Relaxed structures: amorphous SiO2/HfO2 with an oxide layer of 75% C and 25% Cs

Each slab has the added oxide between SiO2 below and HfO2 above. Learned potentials melted, quenched and relaxed it. DFT then relaxed only its middle, for up to 12 steps.

A slab (C6Cs2Hf24O109Si24), relaxed in r2SCAN:
165
Lattice="10.5 0 0 0 10.5 0 0 0 30" pbc="T T F"
O 0.962 0.732 5.114
O 6.463 9.793 5.06
O 8.982 10.395 5.121
O 3.79 0.089 5.342
O 8.366 7.775 5.298
O 9.45 2.54 5.362
O 7.145 3.904 5.441
Si 7.912 9.303 5.639
Si 9.97 1.032 5.721
O 9.337 5.275 5.671
O 4.889 5.607 5.744
O 4.597 8.189 5.788
Si 5.062 9.721 5.898
Si 2.286 0.317 5.978
O 4.737 3.018 5.984
Si 8.681 3.822 6.009
Si 5.747 4.28 6.176
Si 9.066 6.73 6.353
Si 4.341 6.861 6.649
O 0.046 7.358 6.683
O 1.889 9.407 6.689
O 2.49 1.681 6.851
O 2.732 6.909 6.995
Si 3.699 2.698 7.174
Si 1.471 7.931 7.247
O 9.979 0.842 7.337
O 7.829 9.237 7.273
O 5.452 10.163 7.437
O 8.748 3.639 7.629
O 8.011 6.479 7.613
O 3.157 4.156 7.714
O 6.177 4.528 7.727
O 5.326 6.929 7.959
Si 6.609 5.971 8.333
Si 6.807 9.943 8.327
O 4.516 2.015 8.393
O 0.675 4.201 8.353
O 7.698 0.729 8.797
Si 9.337 0.797 8.83
O 1.247 8.139 8.825
Si 9.736 3.7 8.906
Si 2.145 4.255 8.986
O 9.74 2.204 9.542
O 9.93 9.989 9.605
O 6.495 9.089 9.664
Si 3.894 2.261 9.847
O 2.379 2.855 9.794
O 6.742 5.854 9.929
O 9.387 4.817 10.013
O 2.402 5.496 10.016
Si 0.337 8.708 10.024
O 4.803 3.393 10.546
O 9.945 7.454 10.558
O 3.844 0.909 10.687
O 4.11 8.642 10.696
Si 9.72 5.943 11.135
Si 5.692 8.862 11.053
O 1.409 9.2 11.149
Si 2.237 5.699 11.646
Si 6.779 6.02 11.552
Si 2.857 8.759 11.724
O 6.221 7.534 11.824
O 0.617 5.518 11.92
O 8.349 5.952 12.021
O 5.763 10.229 11.995
Si 4.652 3.778 12.108
Si 4.407 0.641 12.183
O 2.653 7.187 12.213
O 5.885 4.845 12.295
O 3.217 4.572 12.356
O 10.377 1.929 12.467
O 4.614 2.201 12.806
O 8.821 9.257 12.762
O 3.315 10.003 12.76
C 0.657 2.17 13.297
C 9.527 9.583 13.619
O 1.432 2.403 14.135
O 10.236 9.928 14.476
O 9.126 4.629 14.602
C 9.129 5.763 14.864
O 9.289 6.906 15.002
O 5.859 5.946 15.238
O 2.271 0.207 16.197
Cs 3.21 6.969 16.239
O 3.122 3.7 16.412
C 6.298 5.547 16.368
Cs 8.067 2.59 16.64
C 1.46 0.888 16.709
C 4.014 3.024 16.656
O 7.502 5.323 16.696
O 4.872 2.26 16.817
O 0.616 1.624 17.11
O 5.357 5.302 17.334
O 6.713 0.083 19.147
O 1.467 7.052 19.116
O 1.474 0.026 19.157
O 4.245 0.065 19.233
O 9.516 0.067 19.213
O 4.234 3.488 19.247
O 6.714 3.46 19.157
O 9.5 3.537 19.192
O 1.453 3.593 19.186
O 4.227 7.184 19.184
O 6.693 7.151 19.188
O 9.517 7.077 19.257
Hf 5.571 5.315 19.393
Hf 0.313 1.815 19.578
Hf 5.519 1.802 19.627
Hf 0.296 5.323 19.619
Hf 0.283 8.802 19.621
Hf 5.553 8.839 19.631
Hf 2.87 0.055 20.709
Hf 8.126 0.079 20.696
Hf 2.885 3.591 20.71
Hf 8.108 3.554 20.687
Hf 2.897 7.056 20.686
Hf 8.097 7.07 20.69
O 7.024 5.304 20.86
O 1.749 1.809 20.969
O 6.987 1.799 21.024
O 1.727 5.34 21.002
O 1.738 8.794 20.997
O 6.998 8.85 21.027
O 4.257 5.337 21.096
O 4.257 1.797 21.206
O 9.529 1.818 21.165
O 9.521 5.294 21.178
O 4.261 8.827 21.198
O 9.519 8.839 21.182
O 8.357 0.077 22.845
O 8.357 3.573 22.846
O 8.36 7.07 22.843
O 3.104 0.071 22.86
O 3.105 3.56 22.866
O 3.107 7.059 22.859
O 5.628 0.073 23.043
O 5.63 3.571 23.049
O 0.386 7.073 23.05
O 5.631 7.069 23.039
O 0.382 0.073 23.055
O 0.383 3.571 23.058
Hf 4.51 1.821 23.345
Hf 9.767 1.823 23.337
Hf 4.513 5.319 23.344
Hf 9.768 5.323 23.333
Hf 4.514 8.819 23.337
Hf 9.769 8.823 23.334
Hf 1.85 0.069 24.446
Hf 7.098 0.073 24.428
Hf 7.102 3.573 24.43
Hf 1.85 7.068 24.444
Hf 7.101 7.072 24.425
Hf 1.848 3.568 24.45
O 3.141 1.813 24.823
O 8.389 1.826 24.802
O 3.14 5.317 24.819
O 8.389 5.326 24.797
O 3.141 8.814 24.807
O 8.389 8.823 24.795
O 0.698 1.82 24.874
O 5.949 1.823 24.865
O 0.697 5.323 24.87
O 5.95 5.326 24.865
O 0.699 8.82 24.872
O 5.95 8.823 24.858

A slab (C6Cs2Hf24O109Si24), relaxed in r2SCAN:
165
Lattice="10.5 0 0 0 10.5 0 0 0 31" pbc="T T F"
O 3.967 4.629 5.445
O 3.258 1.998 5.68
O 1.226 3.705 5.736
O 4.621 7.228 5.778
Si 2.859 3.557 6.04
O 6.643 5.344 6.108
Si 5.016 5.669 6.192
O 6.356 9.007 6.442
O 9.648 1.973 6.508
O 9.304 4.615 6.488
O 8.404 7.239 6.546
O 3.869 9.921 6.497
Si 10.417 3.417 6.718
Si 4.815 8.59 6.712
O 8.76 9.915 6.669
Si 3.644 0.997 6.927
Si 8.084 5.656 6.873
Si 7.81 8.662 7.074
Si 8.967 0.831 7.457
O 5.014 1.647 7.515
O 2.965 3.715 7.651
O 4.716 5.544 7.77
O 7.546 1.38 8.015
O 2.458 1.23 8.069
O 0.539 3.223 8.237
O 4.599 8.04 8.241
O 2.336 6.853 8.425
O 8.011 5.58 8.501
Si 2.073 2.758 8.603
Si 6.07 1.26 8.662
Si 3.93 6.607 8.667
O 7.625 8.585 8.707
O 9.85 0.458 8.751
O 5.637 10.237 9.031
O 10.43 6.488 9.225
O 0.984 8.976 9.317
Si 1.246 7.38 9.508
Si 9.067 5.768 9.721
O 6.023 2.415 9.84
Si 6.487 9.035 9.791
Si 0.106 10.192 9.927
O 2.52 3 10.12
O 3.92 5.882 10.093
O 9.271 4.311 10.426
O 5.862 7.704 10.489
O 0.875 0.886 10.707
O 8.541 6.773 10.869
O 1.843 7.094 11.032
O 9.648 9.506 11.045
O 6.142 5.039 11.086
O 7.054 9.87 11.069
Si 6.021 3.39 11.16
Si 3.082 6.123 11.464
Si 2.966 3.201 11.668
Si 5.811 6.551 11.659
O 3.371 9.708 11.684
O 4.575 3.081 11.861
Si 8.919 3.765 11.928
O 7.431 3.048 11.954
O 2.531 4.729 12.06
Si 0.666 1.458 12.219
O 9.993 2.604 12.329
O 4.325 6.677 12.372
Si 8.532 6.684 12.489
O 2.092 2.163 12.581
Si 6.822 10.399 12.557
Si 9.591 9.521 12.666
O 6.936 6.926 12.803
C 3.287 9.496 12.823
O 8.966 5.139 12.864
O 0.274 0.1 13.093
O 9.443 7.926 13.081
O 5.529 0.389 13.167
O 8.251 10.249 13.26
O 3.155 9.245 13.945
O 5.205 7.013 15.509
C 5.752 8.039 15.658
O 6.332 9.052 15.765
O 0.019 9.445 16.026
C 0.793 10.301 16.164
O 1.524 0.699 16.253
Cs 5.6 1.305 17.448
O 9.265 2.65 17.454
Cs 3.061 5.879 17.52
O 9.104 6.37 17.451
C 10.323 2.94 17.821
C 8.725 7.392 17.826
O 0.913 3.268 18.071
O 8.296 8.435 18.123
O 4.055 8.827 18.086
O 4.674 3.699 18.33
O 1.826 9.132 18.424
C 3.067 9.378 18.657
O 3.354 10.184 19.661
O 2.758 4.867 20.143
O 6.508 2.267 20.243
Hf 4.724 3.625 20.188
O 9.936 4.728 20.225
O 6.628 4.775 20.187
O 6.476 7.511 20.242
O 9.925 7.481 20.194
O 6.492 10.005 20.166
O 9.87 9.969 20.182
O 2.896 2.335 20.285
O 9.96 2.26 20.268
O 2.952 7.68 20.372
Hf 1.04 8.725 20.474
Hf 4.832 8.74 20.541
Hf 8.173 8.853 20.628
Hf 1.204 3.596 20.659
Hf 8.204 3.587 20.687
Hf 6.416 0.939 21.738
Hf 9.97 0.884 21.716
Hf 6.454 6.11 21.737
Hf 2.949 6.161 21.738
O 1.343 10.285 21.71
Hf 3.024 1.029 21.779
O 4.681 5.082 21.789
Hf 9.943 6.136 21.767
O 4.635 10.24 21.881
O 8.193 10.28 22.034
O 1.191 5.009 22.093
O 8.222 4.999 22.127
O 1.196 2.279 22.241
O 4.723 2.259 22.207
O 8.21 2.276 22.23
O 8.227 7.55 22.199
O 1.115 7.554 22.178
O 4.763 7.557 22.212
O 2.96 1.139 23.887
O 6.457 1.14 23.886
O 9.955 1.138 23.883
O 2.959 6.389 23.886
O 6.453 6.389 23.888
O 9.958 6.388 23.883
O 2.961 3.665 24.078
O 6.454 3.666 24.08
O 9.959 3.663 24.078
O 2.96 8.915 24.079
O 6.456 8.917 24.077
O 9.958 8.915 24.078
Hf 1.21 2.55 24.366
Hf 4.707 2.548 24.37
Hf 8.207 2.55 24.367
Hf 1.208 7.801 24.364
Hf 4.708 7.798 24.368
Hf 8.207 7.801 24.367
Hf 2.96 5.135 25.469
Hf 6.457 5.134 25.471
Hf 9.959 5.135 25.466
Hf 2.96 10.384 25.47
Hf 6.458 10.386 25.47
Hf 9.959 10.388 25.467
O 1.204 1.181 25.84
O 4.712 1.179 25.846
O 8.21 1.18 25.842
O 1.205 6.429 25.836
O 4.708 6.428 25.844
O 8.21 6.426 25.837
O 1.211 3.987 25.893
O 4.706 3.985 25.901
O 8.207 3.986 25.893
O 1.21 9.239 25.891
O 4.709 9.236 25.897
O 8.207 9.237 25.893

A slab (C6Cs2Hf24O109Si24), relaxed in r2SCAN:
165
Lattice="10.5 0 0 0 10.5 0 0 0 30" pbc="T T F"
O 4.016 4.548 5.089
O 1.372 5.433 5.208
O 9.2 5.596 5.161
O 5.059 8.904 5.17
O 6.581 5.103 5.295
O 3.246 7.139 5.268
O 7.426 7.683 5.334
O 7.062 10.428 5.407
O 5.934 2.507 5.453
O 2.529 9.743 5.547
O 8.515 2.015 5.556
O 0.161 3.307 5.729
Si 2.9 5.617 5.676
Si 7.759 6.128 5.743
Si 5.436 4.038 5.76
Si 3.629 8.592 5.84
Si 6.535 8.962 5.836
O 0.315 0.647 5.859
Si 0.003 4.905 5.882
Si 7.073 1.446 5.986
Si 9.963 1.967 6.259
Si 1.467 10.311 6.632
O 2.956 5.472 7.301
O 5.168 4.098 7.375
O 7.894 6.068 7.354
O 0.84 8.974 7.35
O 10.377 5.223 7.481
O 3.792 8.636 7.476
O 6.391 8.9 7.475
O 7.075 1.338 7.605
O 2.117 0.875 7.705
O 5.305 6.587 7.835
O 9.82 1.981 7.879
Si 4.356 5.309 8.1
O 4.625 1.343 8.184
Si 5.158 8.145 8.217
Si 9.157 5.873 8.334
Si 0.041 8.694 8.741
O 9.662 7.342 8.812
Si 3.188 1.151 8.902
Si 6.098 1.589 8.858
O 9.637 10.023 8.915
Si 9.789 1.1 9.22
O 6.504 3.042 9.496
O 8.643 4.87 9.508
O 4.049 5.261 9.671
O 5.088 8.281 9.806
O 3.171 2.463 9.89
O 3.053 10.384 9.906
O 1.077 8.598 9.972
O 6.08 0.5 10.058
O 0.6 1.473 10.116
O 8.552 1.437 10.179
Si 7.45 4.1 10.313
O 6.409 5.201 10.841
Si 2.095 9.478 10.849
Si 4.827 5.288 11.095
Si 4.654 8.235 11.365
Si 3.479 2.589 11.495
O 8.073 3.421 11.649
O 3.071 8.468 11.613
Si 5.817 0.471 11.66
Si 0.811 1.37 11.745
Si 8.421 1.842 11.755
O 8.127 8.293 11.752
O 4.104 4.054 11.884
O 4.745 6.698 11.899
O 4.556 1.468 11.976
O 1.306 10.344 11.963
O 5.452 9.443 12.1
O 2.013 2.378 12.201
C 8.986 7.666 12.222
O 7.179 1.009 12.378
O 9.876 1.636 12.443
O 9.86 7.006 12.618
Cs 2.076 6.362 13.947
O 8.52 8.427 14.957
O 5.167 7.528 15.087
O 10.438 2.631 15.182
O 9.89 5.639 15.373
C 5.469 8.622 15.393
C 0.961 3.102 15.463
O 9.41 10.433 15.502
O 1.988 3.622 15.631
O 5.736 9.725 15.626
O 1.967 8.476 15.666
C 8.811 9.299 15.76
C 9.237 5.997 16.268
C 1.572 8.422 16.833
O 8.567 9.179 17.079
Cs 4.652 5.017 17.179
O 8.578 6.295 17.171
Hf 9.797 0.621 17.449
O 0.96 9.415 17.461
O 1.697 7.378 17.625
O 0.774 1.895 17.761
O 8.416 1.954 17.794
O 6.127 7.789 17.993
Hf 7.83 8.405 18.931
O 6.744 4.609 19.061
O 2.654 4.105 19.201
O 10.01 4.459 19.154
O 9.796 9.964 19.19
Hf 8.204 3.237 19.319
O 6.496 9.865 19.323
Hf 1.023 2.969 19.415
Hf 0.947 8.376 19.426
O 3.023 9.143 19.425
Hf 4.959 8.303 19.54
O 9.585 7.367 19.685
O 4.388 6.455 19.982
O 9.735 2.222 20.314
O 6.803 7.395 20.422
O 4.494 1.288 20.478
O 1.531 1.36 20.524
O 1.447 6.693 20.455
O 7.17 2.168 20.558
Hf 2.948 5.242 20.768
Hf 6.307 5.477 20.77
Hf 10.08 5.651 20.765
Hf 3.042 0.118 20.873
Hf 6.304 0.521 20.933
Hf 9.979 0.4 20.973
O 8.244 4.717 21.243
O 1.105 4.273 21.341
O 1.044 9.453 21.275
O 4.695 4.366 21.413
O 4.769 9.366 21.391
O 8.224 9.917 21.38
O 2.937 0.283 23.015
O 6.44 0.282 23.013
O 9.936 0.283 23.018
O 2.938 5.531 23.003
O 6.44 5.532 23.003
O 9.938 5.531 23.002
O 2.938 3.002 23.202
O 6.435 3.003 23.203
O 9.936 3.004 23.204
O 2.938 8.257 23.207
O 6.436 8.256 23.206
O 9.938 8.256 23.208
Hf 1.188 4.117 23.484
Hf 4.687 4.117 23.486
Hf 8.186 4.118 23.485
Hf 1.188 9.371 23.5
Hf 4.688 9.369 23.497
Hf 8.187 9.37 23.498
Hf 2.937 1.534 24.597
Hf 6.437 1.532 24.596
Hf 9.936 1.536 24.598
Hf 2.937 6.779 24.589
Hf 6.436 6.779 24.589
Hf 9.937 6.778 24.589
O 1.188 0.237 24.974
O 4.691 0.235 24.971
O 8.185 0.237 24.974
O 1.187 2.679 25.014
O 4.685 2.677 25.017
O 8.185 2.679 25.015
O 1.187 5.483 24.959
O 4.688 5.483 24.96
O 8.19 5.484 24.959
O 1.187 7.923 25.018
O 4.686 7.923 25.019
O 8.185 7.924 25.018

A slab (C6Cs2Hf24O109Si24), relaxed in r2SCAN:
165
Lattice="10.5 0 0 0 10.5 0 0 0 31" pbc="T T F"
O 6.726 3.791 5.413
O 4.233 2.712 5.483
O 1.91 1.123 5.872
O 9.252 4.657 5.909
Si 5.255 3.833 6.098
O 4.84 5.424 6.077
O 0.233 6.815 6.226
O 0.331 9.541 6.248
Si 3.357 1.663 6.399
Si 7.985 3.82 6.441
O 4.16 0.255 6.627
O 8.543 8.26 6.702
O 8.288 2.269 6.76
Si 10.364 5.351 6.865
Si 10.164 8.204 6.861
Si 1.011 0.326 6.974
O 1.026 4.237 7.007
O 6.202 9.382 7.101
O 4.175 7.852 7.233
Si 4.406 6.244 7.443
Si 4.647 9.438 7.48
O 10.489 1.35 7.679
O 2.946 2.609 7.68
O 5.408 3.419 7.695
O 7.623 4.59 7.831
O 3.037 5.492 7.833
Si 7.622 9.087 7.755
Si 8.918 1.454 7.998
Si 2.288 4.052 8.009
O 8.337 10.475 8.091
O 1.908 10.267 8.198
O 9.9 5.67 8.397
O 10.433 8.205 8.475
Si 6.268 4.406 8.684
O 5.475 5.844 8.651
O 4.267 9.809 9.021
O 7.386 8.302 9.14
O 8.599 2.178 9.395
Si 10.288 6.881 9.403
Si 2.769 10.19 9.548
O 2.025 4.043 9.601
O 6.601 3.7 10.123
O 1.209 6.548 10.052
O 2.688 1.051 10.442
O 2.225 9.022 10.541
O 9.175 7.096 10.564
Si 7.927 8.123 10.644
Si 7.68 2.574 10.665
Si 1.925 5.255 10.665
O 6.959 1.248 11.337
O 8.408 9.529 11.301
O 3.333 5.749 11.354
O 6.681 7.544 11.525
O 0.352 1.464 11.703
O 8.712 3.127 11.804
O 0.976 4.678 11.833
Si 1.96 1.273 11.892
O 4.376 9.086 11.931
Si 2.753 9.026 12.081
Si 7.655 0.084 12.294
Si 5.637 8.286 12.522
O 2.519 2.616 12.636
Si 9.75 2.191 12.67
O 2.223 10.403 12.752
Si 3.319 6.326 12.897
O 2.372 7.672 12.9
Si 1.575 3.876 13.108
O 6.583 9.574 13.108
O 8.753 0.944 13.182
O 4.842 6.972 13.286
O 0.188 3.134 13.663
O 2.615 5.063 13.739
O 4.417 0.816 14.633
C 5.205 1.21 15.386
O 8.48 7.319 15.638
C 8.861 8.423 15.626
O 9.189 9.538 15.577
Cs 6.448 4.863 15.697
O 6.031 1.589 16.117
O 9.041 3.635 16.144
O 3.446 8.882 16.18
C 4.429 8.36 16.528
O 3.167 5.71 16.776
O 5.44 7.881 16.837
O 1.485 0.588 16.927
O 0.187 4.955 16.886
O 3.038 2.235 16.97
C 9.52 4.363 17.021
O 0.612 7.951 17.15
C 2.523 1.229 17.405
C 3.579 5.005 17.757
Hf 1.29 6.273 17.925
O 4.737 4.575 17.998
O 8.877 4.617 18.147
Hf 1.512 9.374 18.135
Cs 8.633 1.171 18.414
O 3.031 0.546 18.494
O 2.693 4.809 18.718
O 2.715 7.841 18.739
O 0.343 9.708 19.602
O 0.402 6.078 19.713
O 0.141 2.87 19.915
O 5.248 2.576 20.011
Hf 9.4 4.467 20.138
O 5.281 6.309 20.061
O 4.709 9.676 20.23
Hf 4.246 4.441 20.272
Hf 3.838 1.114 20.424
O 7.926 3.228 20.491
Hf 3.828 7.751 20.498
O 2.912 3.005 20.896
O 2.953 5.878 21.131
O 8.314 5.693 21.239
O 7.364 8.21 21.168
O 2.142 0.649 21.324
O 7.382 0.723 21.253
O 2.158 8.266 21.457
Hf 1.052 2.515 21.573
Hf 6.551 2.502 21.597
Hf 1.07 6.42 21.648
Hf 6.611 6.438 21.636
Hf 0.665 9.716 21.591
Hf 6.254 9.697 21.656
O 5.41 4.441 21.993
O 0.171 4.489 22.004
O 4.952 1.013 22.147
O 10.279 0.976 22.161
O 4.998 7.926 22.198
O 10.278 7.945 22.155
O 1.058 2.731 23.775
O 6.308 2.734 23.774
O 1.056 6.222 23.776
O 6.307 6.224 23.776
O 1.054 9.722 23.773
O 6.304 9.727 23.771
O 3.781 2.724 23.975
O 9.029 2.725 23.969
O 3.778 6.222 23.976
O 9.028 6.224 23.973
O 3.776 9.72 23.969
O 9.027 9.726 23.963
Hf 4.89 0.972 24.257
Hf 10.142 0.975 24.255
Hf 4.895 4.474 24.263
Hf 10.145 4.475 24.259
Hf 4.89 7.972 24.259
Hf 10.141 7.974 24.256
Hf 2.306 2.721 25.362
Hf 7.556 2.723 25.359
Hf 2.305 6.219 25.364
Hf 7.556 6.224 25.362
Hf 2.303 9.718 25.36
Hf 7.555 9.724 25.355
O 1.008 0.976 25.729
O 6.259 0.978 25.728
O 1.011 4.474 25.737
O 6.262 4.477 25.738
O 1.008 7.971 25.732
O 6.26 7.979 25.73
O 3.448 0.966 25.782
O 8.7 0.972 25.78
O 3.454 4.47 25.788
O 8.704 4.473 25.782
O 3.449 7.971 25.787
O 8.701 7.977 25.781

A slab (C6Cs2Hf24O109Si24), relaxed in r2SCAN:
165
Lattice="10.5 0 0 0 10.5 0 0 0 31" pbc="T T F"
O 2.177 1.953 5.257
O 4.917 3.121 5.519
O 10.025 1.533 5.675
O 7.594 2.522 5.771
O 1.139 9.95 5.777
O 7.888 10.375 5.904
Si 1.027 1.058 6.035
Si 3.613 2.255 6.03
O 4.228 0.771 6.204
Si 8.544 1.323 6.319
O 7.317 7.693 6.301
Si 6.32 3.353 6.356
O 6.665 4.953 6.363
O 0.892 7.412 6.515
O 9.104 5.886 6.636
O 3.289 8.769 6.655
Si 1.653 8.799 6.824
O 0.946 4.78 6.858
Si 7.544 6.204 6.943
Si 7.343 9.203 6.904
Si 0.102 6.146 7.165
Si 4.272 9.977 7.173
O 3.107 3.1 7.33
O 5.803 9.532 7.296
O 1.308 1.248 7.641
O 6.145 2.661 7.834
Si 2.081 4.221 7.865
O 8.712 1.345 7.964
O 3.034 5.487 8.221
O 8.376 9.32 8.184
O 1.35 9.315 8.365
O 7.179 6.339 8.522
O 3.615 0.023 8.558
O 10.498 6.438 8.745
Si 2.012 0.276 8.752
Si 8.544 0.18 9.088
O 1.351 3.847 9.261
O 5.33 4.489 9.294
Si 5.914 2.998 9.384
Si 4.022 5.398 9.485
O 4.65 6.85 9.615
Si 6.264 6.879 9.742
O 6.394 8.469 9.726
O 7.156 0.358 9.931
O 4.8 2.066 10.098
O 1.856 0.966 10.182
O 9.65 0.137 10.283
O 7.256 2.988 10.3
Si 10.138 6.349 10.291
Si 1.706 4.426 10.745
O 9.004 5.268 10.679
O 3.276 4.818 10.787
O 9.599 7.8 10.795
Si 6.475 9.648 10.773
O 0.951 5.827 11.098
O 6.638 6.174 11.161
O 5.124 10.24 11.401
Si 4.808 1.331 11.547
Si 1.848 1.647 11.674
O 1.416 3.198 11.713
Si 9.714 0.39 11.918
Si 7.442 2.633 11.889
Si 7.943 5.522 11.882
O 7.358 9 11.956
Si 8.762 8.217 12.136
O 3.357 1.431 12.228
O 8.603 1.539 12.227
O 0.683 0.811 12.402
O 6.017 2.015 12.407
O 7.734 4.08 12.591
O 9.617 9.457 12.756
O 8.494 6.764 12.855
O 3.427 4.964 13.855
C 4.043 4.064 14.263
O 1.907 2.37 14.424
O 6.405 5.742 14.384
Cs 1.939 9.319 14.514
O 4.697 3.2 14.67
C 5.944 6.766 14.695
O 5.506 7.806 14.96
C 1.515 2.011 15.544
O 0.25 2.067 15.9
O 9.353 10.388 16.094
Cs 5.991 0.165 16.224
O 2.862 7.056 16.324
C 9.383 9.14 16.297
O 8.333 8.397 16.375
O 2.381 1.569 16.462
C 2.742 5.918 16.54
O 10.495 8.49 16.48
O 2.885 4.781 16.699
O 5.453 5.35 17.194
O 0.555 5.812 17.226
O 7.566 6.096 17.214
Hf 9.85 1.409 17.631
Hf 9.492 6.957 17.64
C 6.476 5.826 17.782
O 8.608 2.891 18.113
O 0.82 0.123 18.393
O 4.121 0.195 18.435
O 8.02 0.471 18.528
Hf 2.477 1.427 18.475
O 0.663 2.692 18.541
O 5.795 3.116 18.938
Hf 1.014 4.622 18.892
O 2.983 3.29 19.062
Hf 4.455 4.543 19.052
O 2.73 5.886 19.126
O 6.31 5.999 19.069
O 9.659 5.612 19.181
O 9.482 8.319 19.222
Hf 7.41 2.255 19.484
O 6.135 8.682 19.673
O 2.643 8.671 19.818
Hf 4.406 9.689 20.125
Hf 0.865 9.657 20.202
Hf 7.868 9.676 20.163
O 2.478 0.663 20.439
O 6.268 0.688 20.424
O 9.627 0.414 20.506
Hf 9.524 6.572 20.895
Hf 2.598 6.842 20.88
O 0.941 5.036 20.962
O 4.56 5.044 20.973
Hf 6.224 6.804 20.965
O 7.858 5.188 21.147
O 0.739 7.731 21.123
O 7.95 7.828 21.247
O 4.418 7.69 21.253
O 7.893 2.439 21.633
O 0.88 2.392 21.97
O 4.391 2.403 21.96
O 4.42 10.383 22.13
O 0.888 10.346 22.193
O 7.853 10.376 22.207
Hf 2.632 1.438 22.377
Hf 6.104 1.398 22.391
Hf 9.673 1.357 22.352
O 2.634 5.847 22.773
O 6.136 5.846 22.768
O 9.648 5.843 22.772
Hf 0.905 4.309 22.972
Hf 4.405 4.313 22.97
Hf 7.91 4.311 22.97
O 2.639 8.418 23.45
O 6.144 8.419 23.438
O 2.654 3.324 23.469
O 6.155 3.327 23.467
O 9.654 3.32 23.477
O 9.639 8.414 23.453
Hf 0.884 9.516 23.997
Hf 4.386 9.518 23.987
Hf 7.887 9.518 23.998
O 9.645 0.35 24.17
O 2.644 0.354 24.152
O 6.143 0.354 24.154
Hf 2.641 6.75 24.579
Hf 9.645 6.746 24.58
Hf 6.142 6.754 24.573
O 0.895 5.495 24.717
O 4.395 5.499 24.711
O 7.895 5.501 24.708
O 0.891 7.936 25.299
O 4.397 7.94 25.29
O 7.884 7.939 25.299

A slab (C6Cs2Hf24O109Si24), relaxed in r2SCAN:
165
Lattice="10.5 0 0 0 10.5 0 0 0 30" pbc="T T F"
O 7.251 0.693 5.128
O 4.544 0.043 5.212
O 0.292 7.362 5.159
O 9.718 9.804 5.244
O 1.915 9.595 5.284
O 3.735 7.748 5.353
O 5.562 2.706 5.602
O 0.119 4.393 5.577
Si 0.486 8.895 5.728
Si 3.477 9.357 5.734
Si 5.759 1.071 5.765
Si 8.717 0.44 5.86
O 9.642 1.796 5.858
O 4.323 5.068 5.858
Si 0.344 5.976 6.055
Si 3.5 6.407 6.315
Si 5.507 4.121 6.474
O 1.92 6.02 6.533
Si 10.071 3.192 6.571
O 6.832 5.11 6.605
O 9.479 6.137 6.985
O 8.721 3.647 7.335
O 8.28 10.356 7.331
O 5.866 0.78 7.361
O 0.529 8.757 7.362
O 3.595 9.379 7.362
Si 8.234 5.179 7.472
O 4.152 6.838 7.742
O 6.113 8.684 7.748
O 0.654 3.058 7.787
O 5.189 3.599 7.982
Si 6.819 10.139 8.015
Si 4.563 8.34 8.166
O 0.574 0.648 8.358
Si 0.458 9.596 8.735
O 2.736 4.687 8.904
O 7.736 5.674 8.919
Si 0.467 2.072 9.101
C 2.351 5.647 9.423
O 7.058 2.645 9.546
Si 5.543 3.227 9.471
O 9.67 9.099 9.546
O 6.83 10.298 9.652
O 4.369 8.362 9.755
O 1.657 9.538 9.883
O 9.574 1.729 9.953
O 4.41 2.193 10.005
O 1.973 6.607 9.959
O 1.647 2.531 10.105
O 9.302 4.068 10.18
O 5.406 4.601 10.318
Si 8.566 5.484 10.291
O 9.792 6.533 10.283
Si 8.401 2.732 10.459
O 7.677 8.027 10.645
Si 9.291 8.002 10.647
Si 3.068 2.4 10.897
Si 7.021 9.46 11.042
Si 4.333 8.137 11.36
Si 2.007 10.06 11.398
O 2.87 0.946 11.621
Si 4.687 4.889 11.733
O 7.748 5.498 11.662
O 3.375 3.816 11.754
O 4.34 6.52 11.773
O 5.647 9.039 11.83
O 7.835 2.87 11.977
O 2.983 8.849 11.954
O 8.182 10.23 11.958
O 0.571 10.414 12.143
O 9.811 8.258 12.164
Si 9.638 9.806 12.664
Si 7.397 4.304 12.767
O 5.737 4.435 12.884
Cs 0.335 5.781 13.547
O 8.204 4.441 14.082
O 9.45 10.094 14.249
O 2.241 9.861 14.516
O 3.697 6.796 15.068
O 6.062 8.317 15.15
O 10.371 8.229 15.171
C 10.034 9.388 15.376
C 2.73 10.141 15.525
C 3.464 5.933 15.803
C 6.328 9.229 15.804
Cs 8.548 2.132 15.871
C 8.16 5.475 16.322
O 9.323 5.527 16.273
O 10.083 10.11 16.397
O 6.609 10.178 16.428
O 3.172 5.03 16.483
O 7.006 5.4 16.465
O 3.273 10.442 16.513
O 1.389 0.967 18.547
O 8.342 0.99 18.537
O 1.343 3.752 18.517
O 4.884 3.763 18.54
O 8.399 3.761 18.483
O 1.434 8.994 18.498
O 4.891 8.998 18.508
O 8.333 9.003 18.535
O 4.899 0.975 18.62
O 1.365 6.211 18.585
O 4.874 6.223 18.564
O 8.381 6.222 18.688
Hf 10.15 10.132 18.795
Hf 3.115 4.897 18.944
Hf 3.142 10.166 18.939
Hf 6.61 4.933 18.963
Hf 10.138 4.931 19.006
Hf 6.618 10.162 18.963
Hf 1.359 2.308 20.031
Hf 8.388 2.318 20.046
Hf 1.391 7.603 20.042
Hf 4.874 7.584 20.048
Hf 4.882 2.35 20.065
Hf 8.38 7.637 20.095
O 10.148 8.689 20.23
O 3.111 3.413 20.296
O 6.648 3.426 20.3
O 10.121 3.428 20.332
O 3.142 8.678 20.315
O 6.608 8.681 20.34
O 10.119 0.932 20.447
O 3.115 0.951 20.51
O 6.652 0.957 20.522
O 3.131 6.194 20.5
O 6.59 6.206 20.523
O 10.156 6.224 20.54
O 1.379 4.574 22.166
O 4.879 4.572 22.164
O 8.376 4.575 22.167
O 1.381 9.825 22.163
O 4.878 9.821 22.165
O 8.376 9.824 22.162
O 4.878 1.848 22.36
O 1.379 1.851 22.359
O 8.378 1.85 22.358
O 1.378 7.1 22.358
O 4.878 7.097 22.359
O 8.377 7.099 22.359
Hf 6.628 0.734 22.65
Hf 10.128 0.737 22.646
Hf 3.127 5.983 22.648
Hf 3.128 0.734 22.65
Hf 6.627 5.983 22.65
Hf 10.127 5.985 22.65
Hf 4.879 3.319 23.748
Hf 8.378 3.319 23.75
Hf 1.379 8.57 23.746
Hf 4.878 8.567 23.748
Hf 8.378 8.57 23.746
Hf 1.38 3.32 23.75
O 3.129 4.611 24.121
O 6.626 4.61 24.122
O 10.128 4.613 24.123
O 3.127 9.86 24.122
O 6.629 9.861 24.121
O 10.127 9.863 24.116
O 3.128 2.17 24.177
O 6.629 2.17 24.176
O 10.128 2.171 24.174
O 3.127 7.419 24.173
O 6.628 7.42 24.175
O 10.128 7.423 24.174
